Relaxed structures: InAs0.75P0.25/In0.75Al0.25As on InAs(110)

Each layer is strained to the substrate's lattice, and an alloy is one quasirandom cell.

A superlattice of the two layers (Al8As56In56P8), relaxed in r2SCAN:
128
Lattice="8.6069 0 0 0 12.172 0 0 0 33.6854" pbc="T T T"
As 2.154 10.548 0.922
In 0.017 6.118 1.006
In 4.289 6.112 1.028
As 6.456 10.637 1.046
In 0.02 12.139 1.041
In 4.286 12.145 1.003
As 2.156 4.571 1.068
As 6.452 4.603 1.064
In 2.154 9.108 3.144
As 4.311 1.509 3.169
As 8.6 1.512 3.184
In 2.152 3.03 3.194
In 6.455 3.077 3.223
As 4.31 7.594 3.198
As 8.601 7.586 3.197
In 6.454 9.12 3.186
In 4.303 0.003 5.343
As 2.159 4.569 5.326
P 6.446 4.56 5.327
In 4.346 6.06 5.346
As 2.162 10.625 5.297
As 6.446 10.63 5.332
In 0.001 12.135 5.312
In 8.563 6.046 5.353
P 4.312 1.52 7.415
As 8.6 1.529 7.416
In 2.197 2.986 7.422
In 6.412 3.021 7.386
P 4.309 7.587 7.413
P 8.6 7.585 7.413
In 2.152 9.024 7.399
In 6.455 9.029 7.424
In 4.309 0.011 9.497
As 2.158 4.568 9.523
As 6.448 4.565 9.523
In 4.304 6.099 9.5
In 8.605 6.089 9.496
As 2.161 10.624 9.51
As 6.446 10.627 9.519
In 8.602 12.144 9.532
As 4.311 1.517 11.677
As 8.597 1.523 11.668
In 2.154 3.04 11.667
In 6.451 3.077 11.705
As 4.309 7.581 11.677
As 8.6 7.58 11.681
In 2.157 9.104 11.669
In 6.448 9.114 11.665
In 4.303 -0.001 13.845
As 2.158 4.569 13.806
P 6.446 4.562 13.804
In 8.562 6.046 13.844
In 4.346 6.059 13.834
As 2.161 10.622 13.816
As 6.445 10.625 13.811
In 0 12.131 13.788
P 4.313 1.509 15.922
As 8.597 1.521 15.891
In 2.198 2.975 15.895
In 6.409 3.015 15.856
P 4.311 7.588 15.903
P 8.598 7.578 15.913
In 2.15 9.017 15.91
In 6.456 9.031 15.908
In 4.306 0.005 18.015
As 2.162 4.563 17.989
As 6.443 4.557 17.988
In 4.303 6.095 17.983
In 8.606 6.086 18
As 2.159 10.614 18.03
As 6.447 10.617 18.009
In 8.604 12.146 18.014
As 0.003 1.564 20.123
As 4.295 1.477 20.235
In 2.171 3.08 20.161
In 6.432 3.082 20.177
As 4.301 7.536 20.196
As 0 7.571 20.206
In 2.172 9.105 20.199
In 6.432 9.1 20.16
As 2.151 4.779 22.196
As 6.454 4.809 22.216
Al 0.018 6.141 22.215
Al 4.285 6.13 22.216
As 6.352 10.767 22.196
In 0.019 12.146 22.212
Al 4.289 12.162 22.222
As 2.257 10.683 22.325
As 4.303 1.489 24.183
In 2.171 3.073 24.224
In 6.435 3.079 24.229
As 4.201 7.639 24.187
As 0.104 7.667 24.176
Al 2.172 9.114 24.25
In 6.44 9.102 24.234
As 0 1.576 24.279
As 2.154 10.538 26.288
As 2.162 4.566 26.377
As 6.447 4.595 26.372
In 0.018 6.115 26.351
In 4.288 6.109 26.352
As 6.458 10.625 26.379
In 0.022 12.141 26.365
In 4.286 12.141 26.363
As 0.007 1.551 28.483
In 2.169 3.069 28.533
In 6.435 3.079 28.537
In 2.168 9.104 28.518
In 6.438 9.104 28.523
As 4.292 1.465 28.571
As 4.304 7.546 28.56
As 0 7.576 28.566
As 2.152 4.779 30.56
As 6.454 4.804 30.582
Al 0.018 6.139 30.567
Al 4.286 6.13 30.572
As 2.257 10.683 30.649
As 6.352 10.77 30.56
In 0.019 12.148 30.581
Al 4.289 12.163 30.563
As 4.302 1.498 32.518
As 4.201 7.637 32.541
As 0.104 7.673 32.52
As 0.002 1.582 32.647
In 2.17 3.081 32.595
In 6.437 3.083 32.603
Al 2.173 9.114 32.576
In 6.438 9.101 32.595
